Relaxed structures: AgGaSe2O8

A uniaxial stress strained AgGaSe2O8 along [001]. Positive strain is tensile. Indices refer to the conventional cell of the ordered crystal (C2/m). The atoms and the rest of the lattice relaxed, so that the only stress is the imposed one.

AgGaSe2O8 (C2/m), relaxed in HSE06 (VASP):
{"group": "C2/m", "cell": {"a": 8.295, "b": 5.396, "c": 7.592, "beta": 91.04}, "sites": [["Ag", "2a", 0, 0, 0], ["Ga", "2c", 0, 0, 0.5], ["O", "4i", 0.2298, 0, 0.4605], ["O", "4i", 0.232, 0.5, 0.9006], ["O", "8j", 0.03, 0.2533, 0.6891], ["Se", "4i", 0.1484, 0.5, 0.7076]]}

AgGaSe2O8 (C2/m), relaxed in PBEsol (VASP):
{"group": "C2/m", "cell": {"a": 8.208, "b": 5.432, "c": 7.241, "beta": 90.16}, "sites": [["Ag", "2a", 0, 0, 0], ["Ga", "2c", 0, 0, 0.5], ["O", "4i", 0.2305, 0.5, 0.0814], ["O", "4i", 0.2351, 0, 0.5304], ["O", "8j", 0.0205, 0.2502, 0.2988], ["Se", "4i", 0.1434, 0.5, 0.2837]]}

AgGaSe2O8 (C2/m), +1.2% uniaxial strain along [001], relaxed in HSE06 (VASP):
{"group": "C2/m", "cell": {"a": 8.299, "b": 5.39, "c": 7.685, "beta": 91.7}, "sites": [["Ag", "2a", 0, 0, 0], ["Ga", "2c", 0, 0, 0.5], ["O", "4i", 0.2291, 0, 0.4602], ["O", "4i", 0.2354, 0.5, 0.8966], ["O", "8j", 0.0321, 0.2531, 0.6871], ["Se", "4i", 0.1505, 0.5, 0.7055]]}

AgGaSe2O8 (C2/m), +1.2% uniaxial strain along [001], relaxed in PBEsol (VASP):
{"group": "C2/m", "cell": {"a": 8.202, "b": 5.423, "c": 7.328, "beta": 90.36}, "sites": [["Ag", "2a", 0, 0, 0], ["Ga", "2c", 0, 0, 0.5], ["O", "4i", 0.2334, 0.5, 0.9148], ["O", "4i", 0.2348, 0, 0.4692], ["O", "8j", 0.0221, 0.2499, 0.6995], ["Se", "4i", 0.1451, 0.5, 0.7144]]}

AgGaSe2O8 (C2/m), +1.2% uniaxial strain along [001], relaxed in r2SCAN (VASP):
{"group": "C2/m", "cell": {"a": 8.135, "b": 5.408, "c": 7.338, "beta": 92.02}, "sites": [["Ag", "2a", 0, 0, 0], ["Ga", "2c", 0, 0, 0.5], ["O", "4i", 0.2164, 0.5, 0.085], ["O", "4i", 0.2365, 0, 0.5343], ["O", "8j", 0.0152, 0.2509, 0.3017], ["Se", "4i", 0.1363, 0.5, 0.284]]}

AgGaSe2O8 (C2/m), +2.4% uniaxial strain along [001], relaxed in HSE06 (VASP):
{"group": "C2/m", "cell": {"a": 8.302, "b": 5.386, "c": 7.777, "beta": 92.29}, "sites": [["Ag", "2a", 0, 0, 0], ["Ga", "2c", 0, 0, 0.5], ["O", "4i", 0.2286, 0, 0.46], ["O", "4i", 0.2385, 0.5, 0.8928], ["O", "8j", 0.034, 0.253, 0.6852], ["Se", "4i", 0.1524, 0.5, 0.7034]]}

AgGaSe2O8 (C2/m), +2.4% uniaxial strain along [001], relaxed in PBEsol (VASP):
{"group": "C2/m", "cell": {"a": 8.198, "b": 5.416, "c": 7.415, "beta": 90.9}, "sites": [["Ag", "2a", 0, 0, 0], ["Ga", "2c", 0, 0, 0.5], ["O", "4i", 0.2345, 0, 0.4689], ["O", "4i", 0.2363, 0.5, 0.911], ["O", "8j", 0.0238, 0.2496, 0.6976], ["Se", "4i", 0.1468, 0.5, 0.7125]]}

AgGaSe2O8 (C2/m), +2.4% uniaxial strain along [001], relaxed in r2SCAN (VASP):
{"group": "C2/m", "cell": {"a": 8.13, "b": 5.4, "c": 7.424, "beta": 91.44}, "sites": [["Ag", "2a", 0, 0, 0], ["Ga", "2c", 0, 0, 0.5], ["O", "4i", 0.2199, 0.5, 0.089], ["O", "4i", 0.2362, 0, 0.5345], ["O", "8j", 0.017, 0.2506, 0.3033], ["Se", "4i", 0.1383, 0.5, 0.2859]]}

AgGaSe2O8 (C2/m), +3.6% uniaxial strain along [001], relaxed in HSE06 (VASP):
{"group": "C2/m", "cell": {"a": 8.307, "b": 5.381, "c": 7.87, "beta": 92.88}, "sites": [["Ag", "2a", 0, 0, 0], ["Ga", "2c", 0, 0, 0.5], ["O", "4i", 0.2279, 0, 0.4598], ["O", "4i", 0.2415, 0.5, 0.8891], ["O", "8j", 0.0359, 0.2528, 0.6832], ["Se", "4i", 0.1542, 0.5, 0.7014]]}

AgGaSe2O8 (C2/m), +3.6% uniaxial strain along [001], relaxed in PBEsol (VASP):
{"group": "C2/m", "cell": {"a": 8.195, "b": 5.409, "c": 7.502, "beta": 91.44}, "sites": [["Ag", "2a", 0, 0, 0], ["Ga", "2c", 0, 0, 0.5], ["O", "4i", 0.2342, 0, 0.4686], ["O", "4i", 0.2389, 0.5, 0.9074], ["O", "8j", 0.0255, 0.2494, 0.6958], ["Se", "4i", 0.1484, 0.5, 0.7105]]}

AgGaSe2O8 (C2/m), +3.6% uniaxial strain along [001], relaxed in r2SCAN (VASP):
{"group": "C2/m", "cell": {"a": 8.127, "b": 5.393, "c": 7.51, "beta": 90.81}, "sites": [["Ag", "2a", 0, 0, 0], ["Ga", "2c", 0, 0, 0.5], ["O", "4i", 0.2237, 0.5, 0.093], ["O", "4i", 0.2358, 0, 0.5346], ["O", "8j", 0.019, 0.2503, 0.3051], ["Se", "4i", 0.1404, 0.5, 0.288]]}

AgGaSe2O8 (C2/m), +3.6% uniaxial strain along [001], other dimensions held, relaxed in HSE06 (VASP):
{"group": "C2/m", "cell": {"a": 8.295, "b": 5.396, "c": 7.866, "beta": 91.04}, "sites": [["Ag", "2a", 0, 0, 0], ["Ga", "2c", 0, 0, 0.5], ["O", "4i", 0.2284, 0, 0.4603], ["O", "4i", 0.2353, 0.5, 0.8886], ["O", "8j", 0.0324, 0.253, 0.6845], ["Se", "4i", 0.1503, 0.5, 0.7025]]}

AgGaSe2O8 (C2/m), +3.6% uniaxial strain along [001], other dimensions held, relaxed in PBEsol (VASP):
{"group": "C2/m", "cell": {"a": 8.208, "b": 5.432, "c": 7.501, "beta": 90.16}, "sites": [["Ag", "2a", 0, 0, 0], ["Ga", "2c", 0, 0, 0.5], ["O", "4i", 0.2336, 0, 0.5314], ["O", "4i", 0.2345, 0.5, 0.0933], ["O", "8j", 0.0234, 0.2498, 0.303], ["Se", "4i", 0.1457, 0.5, 0.2883]]}

AgGaSe2O8 (C2/m), +3.6% uniaxial strain along [001], other dimensions held, relaxed in r2SCAN (VASP):
{"group": "C2/m", "cell": {"a": 8.144, "b": 5.418, "c": 7.513, "beta": 92.5}, "sites": [["Ag", "2a", 0, 0, 0], ["Ga", "2c", 0, 0, 0.5], ["O", "4i", 0.2164, 0.5, 0.093], ["O", "4i", 0.2356, 0, 0.5349], ["O", "8j", 0.0161, 0.2507, 0.3042], ["Se", "4i", 0.1364, 0.5, 0.287]]}
